Relaxed structures: C2/m TaAs2(20-1) on I4/mmm Ba2ZrS4(001)

4 cells of TaAs2(20-1) on 4 of Ba2ZrS4(001), with [010] along [1-10]; the film is strained by +3.1% and +2.9% in the plane and −1.1% along its normal. The learned potential PET-MAD placed the film on the substrate, for up to three pairs of terminations. DFT then relaxed up to 6 Å on each side of the interface, with the rest of the substrate held and the rest of the film rigid, and the same atoms of each slab alone.

The interface (48 As, 24 Ba, 48 S, 24 Ta and 12 Zr atoms), relaxed in r2SCAN+rVV10:
156
Lattice="4.9585 4.9585 0 -9.917 9.917 0 0 0 48" pbc="T T F"
S -0.006 4.953 6.587
S 4.953 4.953 6.587
S -4.964 9.911 6.587
S -0.006 9.911 6.587
Ba -2.472 2.478 7.021
Ba -7.431 7.436 7.021
Ba -2.472 7.436 7.021
Ba -7.431 12.395 7.021
Zr -4.955 4.956 9.124
Zr 0.003 4.956 9.124
Zr -9.914 9.915 9.124
Zr -4.955 9.915 9.124
S 0.006 2.477 9.16
S -2.478 4.956 9.159
S 2.48 4.956 9.159
S -4.952 7.435 9.16
S 0.006 7.435 9.16
S -7.437 9.915 9.159
S -2.478 9.915 9.159
S -4.952 12.393 9.16
Ba -2.479 2.479 11.396
Ba 2.479 2.479 11.396
Ba -7.438 7.438 11.396
Ba -2.479 7.438 11.396
S 0 0 11.739
S -4.958 4.958 11.739
S 0 4.958 11.739
S -4.958 9.917 11.739
S -2.479 2.479 14.462
S 2.479 2.479 14.462
S -7.438 7.438 14.462
S -2.479 7.438 14.462
Ba 0 0 14.805
Ba -4.958 4.958 14.805
Ba 0 4.958 14.805
Ba -4.958 9.917 14.805
Zr -2.479 2.479 17.041
S 0 2.479 17.041
Zr 2.479 2.479 17.041
S -2.479 4.958 17.041
S 2.479 4.958 17.041
Zr -7.438 7.438 17.041
S -4.958 7.438 17.041
Zr -2.479 7.438 17.041
S 0 7.438 17.041
S -7.438 9.917 17.041
S -2.479 9.917 17.041
S -4.958 12.396 17.041
Ba 0 0 19.278
Ba -4.958 4.959 19.278
Ba 0 4.958 19.278
Ba -4.958 9.917 19.278
S -2.479 2.479 19.621
S 2.479 2.479 19.621
S -7.438 7.438 19.621
S -2.479 7.438 19.621
S 0 0 22.344
S -4.958 4.959 22.344
S 0 4.958 22.344
S -4.958 9.917 22.344
Ba -2.479 2.479 22.687
Ba 2.479 2.479 22.687
Ba -7.438 7.438 22.687
Ba -2.479 7.438 22.687
S -2.489 4.95 24.679
S -4.953 12.407 24.677
Zr -0.07 4.947 24.941
Zr -4.935 4.976 24.914
S -0.051 7.428 24.926
S -7.429 9.967 24.93
Zr -4.946 9.986 24.94
Zr -4.975 14.85 24.911
S -0.023 2.455 24.993
S 2.431 4.959 24.994
S -4.955 7.489 24.982
S -2.457 9.939 24.982
Ba -7.444 7.513 26.997
Ba 2.391 7.46 27.003
Ba 2.477 2.5 27.116
Ba -2.501 7.438 27.114
S -4.546 4.954 27.411
S -4.94 14.437 27.427
S -0.551 4.849 27.571
S -4.84 10.472 27.568
As -0.723 2 29.615
As 1.821 4.615 29.609
As -4.601 8.115 29.611
As -1.982 10.658 29.621
As -0.818 7.299 29.81
As -7.283 10.758 29.818
As -3.52 4.796 29.897
As -4.778 13.462 29.87
Ta -0.835 4.674 30.32
Ta -4.658 10.771 30.319
Ta 1.64 7.085 30.576
Ta -7.068 8.296 30.574
Ta 1.12 2.64 31.464
Ta 3.646 5.104 31.523
Ta -5.09 6.291 31.527
Ta -2.624 8.815 31.463
As -2.38 6.161 32.01
As -6.141 12.315 32.011
As 0.024 8.582 32.087
As -8.566 9.909 32.087
As -1.45 2.791 32.335
As 0.993 5.225 32.342
As -5.21 8.944 32.343
As -2.779 11.387 32.334
As 0.913 2.831 34.203
As 3.4 5.305 34.211
As -5.287 6.536 34.212
As -2.812 9.023 34.202
As -1.892 5.63 34.435
As 0.588 8.11 34.435
As -8.09 9.349 34.435
As -5.611 11.829 34.435
Ta -1.728 2.982 35.021
Ta 0.752 5.462 35.021
Ta -5.447 9.181 35.021
Ta -2.967 11.66 35.021
Ta 0.31 0.951 36.091
Ta 2.79 3.43 36.091
Ta -3.409 7.149 36.091
Ta -0.929 9.628 36.091
As -3.248 4.495 36.679
As -0.769 6.974 36.679
As -6.967 10.693 36.679
As -4.488 13.173 36.679
As 0.131 3.611 36.903
As 2.611 6.09 36.903
As -6.067 7.33 36.903
As -3.587 9.809 36.903
As 0.109 1.152 38.755
As 2.588 3.631 38.755
As -3.61 7.35 38.755
As -1.131 9.829 38.755
As -2.699 3.959 39.058
As -0.22 6.438 39.058
As -6.418 10.157 39.058
As -3.939 12.636 39.058
Ta -0.053 3.794 39.627
Ta 2.426 6.273 39.627
Ta -6.251 7.513 39.627
Ta -3.772 9.992 39.627
Ta -4.228 5.493 40.606
Ta -1.749 7.973 40.606
Ta -7.947 11.691 40.606
Ta -5.468 14.171 40.606
As -1.633 5.385 41.235
As 0.846 7.864 41.235
As -7.831 9.103 41.235
As -5.352 11.583 41.235
As -0.589 1.851 41.481
As 1.891 4.33 41.481
As -4.307 8.049 41.481
As -1.828 10.528 41.481

The strained slab of C2/m TaAs2(20-1) alone (48 As and 24 Ta atoms), relaxed in r2SCAN+rVV10:
72
Lattice="4.9585 4.9585 0 -9.917 9.917 0 0 0 25.6" pbc="T T F"
As -0.79 2.054 6.839
As 1.689 4.534 6.839
As -4.509 8.253 6.839
As -2.029 10.732 6.839
As -3.468 4.732 7.105
As -0.988 7.211 7.105
As -7.187 10.93 7.107
As -4.707 13.409 7.103
Ta -0.852 4.596 7.761
Ta 1.627 7.075 7.762
Ta -7.05 8.314 7.762
Ta -4.571 10.794 7.762
Ta 1.116 2.628 8.729
Ta 3.595 5.108 8.729
Ta -5.082 6.347 8.729
Ta -2.603 8.827 8.729
As -2.409 6.153 9.245
As 0.071 8.632 9.245
As -8.608 9.871 9.245
As -6.127 12.352 9.245
As -1.481 2.746 9.598
As 0.998 5.225 9.598
As -5.2 8.944 9.598
As -2.721 11.423 9.598
As 0.934 2.813 11.451
As 3.413 5.293 11.45
As -5.264 6.532 11.451
As -2.785 9.011 11.451
As -1.871 5.62 11.685
As 0.608 8.099 11.685
As -8.069 9.339 11.685
As -5.59 11.818 11.685
Ta -1.707 2.972 12.272
Ta 0.772 5.452 12.272
Ta -5.426 9.17 12.272
Ta -2.947 11.65 12.272
Ta 0.331 0.941 13.342
Ta 2.81 3.42 13.342
Ta -3.388 7.139 13.342
Ta -0.909 9.618 13.342
As -3.228 4.485 13.929
As -0.749 6.964 13.929
As -6.947 10.683 13.929
As -4.468 13.162 13.929
As 0.152 3.601 14.153
As 2.631 6.08 14.153
As -6.046 7.319 14.153
As -3.567 9.799 14.153
As 0.129 1.141 16.006
As 2.608 3.621 16.006
As -3.59 7.34 16.006
As -1.111 9.819 16.006
As -2.679 3.949 16.309
As -0.199 6.428 16.309
As -6.397 10.147 16.309
As -3.918 12.626 16.309
Ta -0.033 3.784 16.878
Ta 2.447 6.263 16.878
Ta -6.231 7.502 16.878
Ta -3.751 9.982 16.878
Ta -4.208 5.483 17.857
Ta -1.729 7.962 17.857
Ta -7.927 11.681 17.857
Ta -5.448 14.16 17.857
As -1.613 5.374 18.486
As 0.867 7.854 18.486
As -7.811 9.093 18.486
As -5.332 11.572 18.486
As -0.568 1.841 18.732
As 1.911 4.32 18.732
As -4.287 8.039 18.732
As -1.808 10.518 18.732
